Relaxed structures from a DFT study of Pd on Ru's site at the top of the slip by 1/3[1-100] on (0001) in Ru (P63/mmc)

They can include metastable forms and reference structures, such as a clean host or a free molecule. Learned potentials proposed many of the starting structures, and made any amorphous part.

A guest at one site (PdRu119), relaxed in r2SCAN with the slip held:
120
Lattice="8.1128 -4.6839 0 0 9.3679 0 0 0.8743 21.4274" pbc="T T T"
Ru 5.409 -1.562 0.991
Ru 1.351 0.78 0.995
Ru 4.057 0.78 0.995
Ru 6.761 0.78 0.991
Ru 0 3.123 1
Ru 2.704 3.123 0.988
Ru 5.409 3.123 1
Ru 1.352 5.466 0.993
Ru 4.057 5.466 0.993
Ru 6.761 5.464 0.991
Ru 0 7.806 0.991
Ru 2.704 7.807 0.997
Ru 4.059 -0.78 3.134
Ru 6.766 -0.783 3.142
Ru 0.001 1.56 3.131
Ru 2.704 1.562 3.14
Ru 5.408 1.56 3.131
Ru 8.111 1.562 3.137
Ru 1.354 3.904 3.134
Ru 4.054 3.904 3.134
Ru 6.756 3.901 3.142
Ru 2.704 6.249 3.136
Ru 5.41 6.246 3.137
Ru 1.35 8.588 3.134
Ru 5.412 -1.562 5.247
Ru 1.345 0.778 5.242
Ru 4.064 0.778 5.242
Ru 2.704 3.134 5.235
Ru 8.11 3.121 5.247
Ru 1.351 5.468 5.248
Ru 4.058 5.468 5.248
Ru 6.76 0.778 5.251
Ru 0.012 3.117 5.268
Ru 5.397 3.117 5.268
Ru 6.761 5.462 5.251
Ru 2.704 7.814 5.253
Ru 8.109 1.562 7.341
Ru 5.412 6.246 7.341
Ru 2.704 6.253 7.346
Ru 8.074 -3.13 7.367
Ru 4.081 -0.817 7.368
Ru 6.76 -0.784 7.361
Pd 2.704 1.548 7.415
Ru 5.447 1.554 7.367
Ru 6.761 3.9 7.361
Ru 1.337 3.952 7.374
Ru 4.072 3.952 7.374
Ru 1.327 8.551 7.368
Ru 6.75 -3.028 9.671
Ru 2.704 -0.684 9.66
Ru 5.408 -0.678 9.671
Ru 1.335 1.661 9.701
Ru 4.073 1.661 9.701
Ru 6.771 1.656 9.671
Ru 0 3.986 9.667
Ru 2.704 3.978 9.656
Ru 5.409 3.986 9.667
Ru 1.343 6.342 9.659
Ru 4.066 6.342 9.659
Ru 0.001 8.689 9.671
Ru 5.406 -2.249 11.772
Ru 8.11 -2.247 11.771
Ru 1.352 0.092 11.775
Ru 4.057 0.092 11.775
Ru 6.763 0.093 11.776
Ru 2.704 2.437 11.777
Ru 5.412 2.436 11.771
Ru 1.354 4.778 11.766
Ru 4.055 4.778 11.766
Ru 6.758 4.777 11.776
Ru 0.003 7.119 11.772
Ru 2.704 7.122 11.759
Ru 6.76 -3.029 13.89
Ru 2.704 -0.689 13.89
Ru 5.409 -0.688 13.888
Ru 1.352 1.654 13.893
Ru 4.056 1.654 13.893
Ru 6.761 1.655 13.89
Ru 0.002 3.998 13.89
Ru 2.704 3.998 13.886
Ru 5.407 3.998 13.89
Ru 1.354 6.339 13.888
Ru 4.054 6.339 13.888
Ru 0 8.68 13.888
Ru 5.408 -2.248 16.034
Ru 8.112 -2.248 16.032
Ru 1.352 0.093 16.036
Ru 4.056 0.093 16.036
Ru 6.761 0.093 16.035
Ru 2.704 2.436 16.04
Ru 5.41 2.436 16.032
Ru 1.352 4.778 16.035
Ru 4.057 4.778 16.035
Ru 6.76 4.777 16.035
Ru 0.001 7.12 16.034
Ru 2.704 7.12 16.033
Ru 6.761 -3.029 18.166
Ru 2.704 -0.688 18.168
Ru 5.409 -0.687 18.165
Ru 1.352 1.655 18.165
Ru 4.057 1.655 18.165
Ru 6.761 1.655 18.166
Ru 0 3.997 18.167
Ru 2.704 3.999 18.158
Ru 5.408 3.997 18.167
Ru 1.351 6.339 18.166
Ru 4.057 6.339 18.166
Ru 0 8.681 18.165
Ru 5.409 -2.248 20.288
Ru 1.352 0.094 20.287
Ru 4.056 0.094 20.287
Ru 6.762 0.093 20.289
Ru 0.001 2.436 20.284
Ru 2.704 2.436 20.297
Ru 5.407 2.436 20.284
Ru 1.353 4.776 20.287
Ru 4.056 4.776 20.287
Ru 6.759 4.777 20.289
Ru 0 7.12 20.288
Ru 2.704 7.121 20.285

A guest at one site (PdRu119), relaxed in r2SCAN with the slip held:
120
Lattice="8.1128 -4.6839 0 0 9.3679 0 0 0.8743 21.4274" pbc="T T T"
Ru 5.406 -1.56 0.995
Ru 8.11 -1.559 0.991
Ru 1.352 0.781 0.997
Ru 4.06 0.782 0.99
Ru 6.76 0.781 0.991
Ru 2.707 3.125 0.991
Ru 5.411 3.124 0.995
Ru 8.112 3.119 0.99
Ru 1.352 5.462 0.996
Ru 4.057 5.465 0.991
Ru 6.757 5.466 0.99
Ru 2.705 7.803 0.99
Ru 8.104 -3.116 3.104
Ru 4.052 -0.781 3.14
Ru 6.759 -0.776 3.135
Ru 2.714 1.568 3.104
Ru 5.41 1.561 3.137
Ru 8.111 1.559 3.134
Ru 1.352 3.898 3.143
Ru 4.058 3.908 3.135
Ru 6.765 3.903 3.14
Ru 2.706 6.243 3.134
Ru 5.407 6.245 3.137
Ru 1.352 8.576 3.099
Ru 5.411 -1.563 5.256
Ru 8.099 -1.551 5.261
Pd 1.352 0.788 5.269
Ru 4.067 0.782 5.258
Ru 6.761 0.785 5.259
Ru 2.718 3.133 5.261
Ru 5.406 3.121 5.256
Ru 1.352 5.464 5.254
Ru 4.056 5.469 5.259
Ru 6.75 5.466 5.258
Ru 0.001 7.789 5.258
Ru 2.704 7.789 5.258
Ru 4.058 -0.792 7.349
Ru 1.352 3.902 7.348
Ru 6.759 3.892 7.349
Ru 8.06 -3.111 7.41
Ru 6.76 -0.772 7.361
Ru 2.757 1.573 7.41
Ru 5.398 1.56 7.366
Ru 4.057 3.912 7.361
Ru 0.016 6.242 7.364
Ru 2.689 6.242 7.364
Ru 5.419 6.244 7.366
Ru 1.352 8.58 7.409
Ru 6.765 -3.027 9.669
Ru 2.715 -0.69 9.673
Ru 5.404 -0.684 9.663
Ru 1.352 1.643 9.664
Ru 4.052 1.657 9.669
Ru 6.762 1.653 9.666
Ru 0.005 3.999 9.666
Ru 2.699 3.999 9.666
Ru 5.414 4 9.663
Ru 8.102 3.994 9.673
Ru 1.352 6.347 9.668
Ru 4.055 6.337 9.666
Ru 5.405 -2.247 11.774
Ru 1.352 0.092 11.772
Ru 4.059 0.096 11.773
Ru 6.761 0.092 11.767
Ru 0.001 2.436 11.772
Ru 2.703 2.436 11.772
Ru 5.412 2.437 11.774
Ru 8.111 2.435 11.773
Ru 1.352 4.777 11.768
Ru 4.056 4.776 11.767
Ru 6.759 4.78 11.773
Ru 2.706 7.119 11.773
Ru 6.761 -3.028 13.888
Ru 2.705 -0.687 13.891
Ru 5.408 -0.686 13.889
Ru 1.352 1.654 13.893
Ru 4.057 1.656 13.888
Ru 6.76 1.654 13.888
Ru 0.001 3.997 13.889
Ru 2.703 3.997 13.889
Ru 5.409 3.998 13.889
Ru 1.352 6.338 13.888
Ru 4.057 6.337 13.888
Ru 0 8.681 13.891
Ru 5.409 -2.249 16.034
Ru 8.112 -2.247 16.032
Ru 1.352 0.092 16.031
Ru 4.057 0.094 16.034
Ru 6.761 0.094 16.032
Ru 2.705 2.436 16.032
Ru 5.408 2.435 16.034
Ru 1.352 4.779 16.034
Ru 4.056 4.778 16.032
Ru 6.76 4.777 16.034
Ru 0 7.12 16.034
Ru 2.704 7.12 16.034
Ru 6.762 -3.029 18.161
Ru 2.704 -0.687 18.162
Ru 5.407 -0.686 18.166
Ru 1.352 1.656 18.166
Ru 4.055 1.655 18.161
Ru 6.76 1.655 18.166
Ru 0 3.996 18.162
Ru 2.705 3.996 18.162
Ru 5.41 3.998 18.166
Ru 1.352 6.338 18.165
Ru 4.057 6.339 18.166
Ru 0.001 8.681 18.162
Ru 5.409 -2.249 20.287
Ru 1.352 0.093 20.288
Ru 4.056 0.095 20.291
Ru 6.761 0.094 20.286
Ru 0 2.436 20.288
Ru 2.704 2.436 20.288
Ru 5.408 2.435 20.287
Ru 1.352 4.777 20.292
Ru 4.056 4.778 20.286
Ru 6.761 4.779 20.291
Ru 0 7.119 20.286
Ru 2.704 7.119 20.286

A guest at one site (PdRu119), relaxed in r2SCAN with the slip held:
120
Lattice="8.1128 -4.6839 0 0 9.3679 0 0 0.8743 21.4274" pbc="T T T"
Ru 5.411 -1.564 0.991
Ru 1.342 0.775 0.959
Ru 4.066 0.775 0.959
Ru 6.764 0.78 0.989
Ru 0.002 3.121 0.997
Ru 2.704 3.134 0.964
Ru 5.406 3.121 0.997
Ru 8.11 3.12 0.991
Ru 1.352 5.469 0.99
Ru 4.057 5.469 0.99
Ru 6.757 5.463 0.989
Ru 2.704 7.81 0.998
Ru 8.091 -3.126 3.14
Ru 4.071 -0.797 3.14
Ru 6.76 -0.781 3.14
Pd 2.704 1.559 3.129
Ru 5.431 1.557 3.14
Ru 1.345 3.924 3.139
Ru 4.064 3.924 3.139
Ru 6.761 3.903 3.14
Ru -0.001 6.245 3.139
Ru 2.704 6.246 3.139
Ru 5.409 6.245 3.139
Ru 1.337 8.571 3.14
Ru 5.413 -1.566 5.263
Ru 1.349 0.779 5.289
Ru 4.06 0.779 5.289
Ru 6.765 0.778 5.262
Ru 0.003 3.121 5.256
Ru 2.704 3.127 5.29
Ru 5.405 3.121 5.256
Ru 8.108 3.118 5.263
Ru 1.352 5.47 5.261
Ru 4.057 5.47 5.261
Ru 6.756 5.462 5.262
Ru 2.704 7.811 5.254
Ru 4.063 -0.782 7.366
Ru 6.761 -0.783 7.361
Ru 0 1.56 7.365
Ru 2.704 1.563 7.375
Ru 5.409 1.56 7.365
Ru 1.353 3.911 7.362
Ru 4.055 3.911 7.362
Ru 6.761 3.901 7.361
Ru -0.001 6.242 7.367
Ru 2.704 6.247 7.36
Ru 5.409 6.242 7.367
Ru 1.346 8.586 7.366
Ru 6.758 -3.027 9.673
Ru 2.704 -0.688 9.663
Ru 5.41 -0.683 9.666
Ru 8.111 -0.691 9.669
Ru 1.35 1.655 9.671
Ru 4.058 1.655 9.671
Ru 6.763 1.657 9.673
Ru 2.704 3.995 9.663
Ru 5.41 3.993 9.669
Ru 8.111 4.001 9.666
Ru 1.351 6.339 9.666
Ru 4.057 6.339 9.666
Ru 5.408 -2.247 11.77
Ru 1.353 0.093 11.772
Ru 4.056 0.093 11.772
Ru 6.762 0.094 11.772
Ru 0 2.435 11.774
Ru 2.704 2.437 11.775
Ru 5.409 2.435 11.774
Ru 1.352 4.777 11.769
Ru 4.056 4.777 11.769
Ru 6.76 4.778 11.772
Ru 0.001 7.121 11.77
Ru 2.704 7.12 11.77
Ru 6.76 -3.029 13.889
Ru 2.704 -0.688 13.888
Ru 5.409 -0.687 13.888
Ru 1.351 1.654 13.888
Ru 4.057 1.654 13.888
Ru 6.761 1.655 13.889
Ru 0 3.998 13.888
Ru 2.704 3.999 13.885
Ru 5.408 3.998 13.888
Ru 1.353 6.339 13.888
Ru 4.056 6.339 13.888
Ru 0 8.681 13.888
Ru 5.408 -2.248 16.032
Ru 1.352 0.094 16.03
Ru 4.057 0.094 16.03
Ru 6.762 0.093 16.034
Ru 0.001 2.435 16.03
Ru 2.704 2.435 16.035
Ru 5.408 2.435 16.03
Ru 1.353 4.778 16.03
Ru 4.056 4.778 16.03
Ru 6.76 4.777 16.034
Ru 0 7.119 16.032
Ru 2.704 7.12 16.033
Ru 6.761 -3.029 18.164
Ru 2.704 -0.687 18.166
Ru 5.409 -0.687 18.164
Ru 1.351 1.654 18.163
Ru 4.058 1.654 18.163
Ru 6.761 1.655 18.164
Ru 0 3.997 18.166
Ru 2.704 3.998 18.162
Ru 5.408 3.997 18.166
Ru 1.352 6.339 18.164
Ru 4.056 6.339 18.164
Ru 0 8.681 18.164
Ru 5.409 -2.248 20.285
Ru 8.11 -2.249 20.285
Ru 1.35 0.091 20.286
Ru 4.059 0.091 20.286
Ru 6.763 0.092 20.29
Ru 2.704 2.436 20.287
Ru 5.411 2.435 20.285
Ru 1.352 4.78 20.286
Ru 4.057 4.78 20.286
Ru 6.759 4.776 20.29
Ru 0 7.12 20.285
Ru 2.704 7.122 20.289

A guest at one site (PdRu119), relaxed in r2SCAN with the slip held:
120
Lattice="8.1128 -4.6839 0 0 9.3679 0 0 0.8743 21.4274" pbc="T T T"
Ru 5.408 -1.561 0.994
Ru 8.099 -1.543 0.993
Pd 1.352 0.78 0.998
Ru 4.079 0.784 0.994
Ru 6.761 0.781 0.994
Ru 2.718 3.141 0.993
Ru 5.409 3.123 0.994
Ru 8.105 3.101 0.994
Ru 1.352 5.464 0.994
Ru 4.056 5.465 0.994
Ru 6.739 5.468 0.994
Ru 2.712 7.785 0.994
Ru 4.052 -0.778 3.139
Ru 6.757 -0.779 3.144
Ru 5.412 1.563 3.144
Ru 8.112 1.557 3.145
Ru 1.352 3.899 3.138
Ru 4.06 3.905 3.144
Ru 6.765 3.906 3.139
Ru 2.705 6.241 3.145
Ru 5.405 6.247 3.144
Ru 8.105 -3.117 3.172
Ru 2.712 1.567 3.172
Ru 1.352 8.575 3.171
Ru 5.406 -1.56 5.257
Ru 8.11 -1.559 5.261
Ru 1.352 0.78 5.264
Ru 4.058 0.781 5.263
Ru 6.76 0.78 5.261
Ru 2.707 3.125 5.261
Ru 5.411 3.124 5.257
Ru 1.352 5.462 5.256
Ru 4.057 5.464 5.261
Ru 6.759 5.465 5.263
Ru 0 7.803 5.264
Ru 2.705 7.803 5.264
Ru 8.111 -3.119 7.366
Ru 4.054 -0.779 7.362
Ru 6.759 -0.781 7.364
Ru 2.706 1.565 7.366
Ru 5.41 1.561 7.362
Ru 1.352 3.9 7.358
Ru 4.058 3.903 7.364
Ru 6.764 3.905 7.362
Ru 0.001 6.241 7.365
Ru 2.703 6.241 7.365
Ru 5.408 6.245 7.362
Ru 1.352 8.59 7.367
Ru 6.759 -3.03 9.667
Ru 2.704 -0.687 9.669
Ru 5.408 -0.687 9.666
Ru 1.352 1.652 9.671
Ru 4.058 1.654 9.667
Ru 6.761 1.656 9.666
Ru 0 3.997 9.665
Ru 2.705 3.997 9.665
Ru 5.409 3.997 9.666
Ru 1.352 6.341 9.666
Ru 4.056 6.34 9.666
Ru 0 8.681 9.669
Ru 5.408 -2.248 11.769
Ru 1.352 0.093 11.769
Ru 4.057 0.093 11.77
Ru 6.761 0.094 11.769
Ru -0.001 2.436 11.768
Ru 2.705 2.436 11.768
Ru 5.409 2.436 11.769
Ru 1.352 4.778 11.769
Ru 4.056 4.778 11.769
Ru 6.76 4.777 11.77
Ru 0 7.119 11.77
Ru 2.704 7.119 11.77
Ru 6.762 -3.029 13.884
Ru 2.704 -0.687 13.885
Ru 5.408 -0.686 13.887
Ru 1.352 1.656 13.892
Ru 4.056 1.655 13.884
Ru 6.761 1.655 13.887
Ru 0.001 3.996 13.884
Ru 2.704 3.996 13.884
Ru 5.41 3.998 13.887
Ru 1.352 6.338 13.886
Ru 4.056 6.339 13.887
Ru 0 8.681 13.885
Ru 5.408 -2.249 16.031
Ru 8.112 -2.248 16.031
Ru 1.352 0.093 16.03
Ru 4.056 0.094 16.035
Ru 6.76 0.094 16.031
Ru 2.705 2.436 16.031
Ru 5.409 2.435 16.031
Ru 1.352 4.778 16.035
Ru 4.057 4.778 16.031
Ru 6.761 4.778 16.035
Ru 0 7.119 16.031
Ru 2.704 7.119 16.031
Ru 6.758 -3.028 18.16
Ru 2.705 -0.69 18.162
Ru 5.406 -0.686 18.167
Ru 8.111 -0.685 18.16
Ru 1.352 1.655 18.162
Ru 4.059 1.656 18.16
Ru 6.761 1.655 18.164
Ru 2.706 3.999 18.16
Ru 5.411 3.998 18.167
Ru 8.112 3.994 18.162
Ru 1.352 6.337 18.167
Ru 4.056 6.339 18.164
Ru 5.405 -2.247 20.284
Ru 8.104 -2.243 20.257
Ru 1.352 0.084 20.257
Ru 4.052 0.096 20.292
Ru 6.757 0.096 20.284
Ru 2.713 2.441 20.257
Ru 5.412 2.437 20.284
Ru 1.352 4.773 20.29
Ru 4.06 4.78 20.284
Ru 6.766 4.78 20.292
Ru 0 7.115 20.285
Ru 2.705 7.115 20.285

A guest at one site (PdRu119), relaxed in r2SCAN with the slip held:
120
Lattice="8.1128 -4.6839 0 0 9.3679 0 0 0.8743 21.4274" pbc="T T T"
Ru 5.407 -1.56 0.993
Ru 8.11 -1.559 0.998
Ru 1.352 0.78 0.995
Ru 4.059 0.782 0.999
Ru 6.761 0.78 0.997
Ru 2.707 3.125 0.998
Ru 5.411 3.124 0.993
Ru 1.352 5.462 0.992
Ru 4.057 5.464 0.997
Ru 6.758 5.466 0.999
Ru -0.001 7.803 0.998
Ru 2.705 7.803 0.998
Ru 4.055 -0.781 3.138
Ru 6.761 -0.78 3.142
Ru -0.001 1.562 3.141
Ru 2.705 1.562 3.141
Ru 5.408 1.561 3.143
Ru 1.352 3.904 3.138
Ru 4.057 3.904 3.142
Ru 6.762 3.903 3.138
Ru 0 6.246 3.142
Ru 2.704 6.246 3.142
Ru 5.409 6.244 3.143
Ru 1.352 8.586 3.142
Ru 5.408 -1.56 5.258
Ru 8.112 -1.562 5.26
Ru 1.352 0.781 5.257
Ru 4.055 0.779 5.262
Ru 6.761 0.782 5.258
Ru 2.705 3.122 5.26
Ru 5.409 3.124 5.258
Ru 1.352 5.463 5.259
Ru 4.056 5.466 5.258
Ru 6.762 5.463 5.262
Ru 0.002 7.807 5.263
Ru 2.702 7.807 5.263
Ru 8.106 -3.119 7.363
Ru 4.057 -0.784 7.361
Ru 6.761 -0.78 7.361
Ru 2.711 1.565 7.363
Ru 5.405 1.561 7.362
Ru 1.352 3.901 7.359
Ru 4.056 3.904 7.361
Ru 6.76 3.9 7.361
Ru 0.003 6.243 7.364
Ru 2.701 6.243 7.364
Ru 5.412 6.245 7.362
Ru 1.352 8.592 7.368
Ru 6.76 -3.028 9.662
Ru 2.705 -0.688 9.663
Ru 5.406 -0.684 9.666
Ru 1.352 1.648 9.664
Ru 4.057 1.656 9.662
Ru 6.76 1.655 9.665
Ru 0.001 3.996 9.66
Ru 2.704 3.996 9.66
Ru 5.411 4 9.666
Ru 8.112 3.996 9.663
Ru 1.352 6.341 9.666
Ru 4.057 6.339 9.665
Ru 5.408 -2.248 11.768
Ru 1.352 0.091 11.769
Ru 4.057 0.095 11.77
Ru 6.761 0.093 11.767
Ru 0 2.436 11.766
Ru 2.705 2.436 11.766
Ru 5.409 2.436 11.768
Ru 1.352 4.779 11.768
Ru 4.056 4.777 11.767
Ru 6.76 4.779 11.77
Ru 0 7.12 11.769
Ru 2.704 7.12 11.769
Ru 6.758 -3.027 13.883
Ru 2.706 -0.691 13.885
Ru 5.406 -0.685 13.889
Ru 8.111 -0.685 13.883
Ru 1.352 1.655 13.886
Ru 4.059 1.657 13.883
Ru 6.761 1.654 13.884
Ru 2.706 3.999 13.883
Ru 5.411 3.999 13.889
Ru 8.111 3.993 13.885
Ru 1.352 6.336 13.89
Ru 4.057 6.338 13.884
Ru 5.406 -2.248 16.029
Ru 8.102 -2.242 15.996
Ru 1.352 0.081 15.997
Ru 4.054 0.096 16.037
Ru 6.759 0.096 16.03
Ru 2.715 2.442 15.996
Ru 5.411 2.436 16.029
Ru 8.112 2.433 16.03
Ru 1.352 4.775 16.036
Ru 4.058 4.78 16.03
Ru 6.764 4.78 16.037
Ru 2.705 7.117 16.03
Ru 6.742 -3.024 18.165
Ru 2.71 -0.705 18.167
Ru 5.409 -0.687 18.166
Ru 8.1 -0.673 18.165
Pd 1.352 1.654 18.161
Ru 4.075 1.66 18.165
Ru 6.76 1.655 18.165
Ru 2.717 4.011 18.165
Ru 5.408 3.996 18.166
Ru 8.107 3.979 18.167
Ru 1.352 6.34 18.166
Ru 4.057 6.339 18.165
Ru 5.405 -2.247 20.293
Ru 8.104 -2.243 20.324
Ru 1.352 0.084 20.324
Ru 4.053 0.096 20.286
Ru 6.759 0.097 20.293
Ru 2.713 2.441 20.324
Ru 5.412 2.437 20.293
Ru 8.111 2.431 20.293
Ru 1.352 4.773 20.286
Ru 4.059 4.781 20.293
Ru 6.764 4.78 20.286
Ru 2.706 7.115 20.293
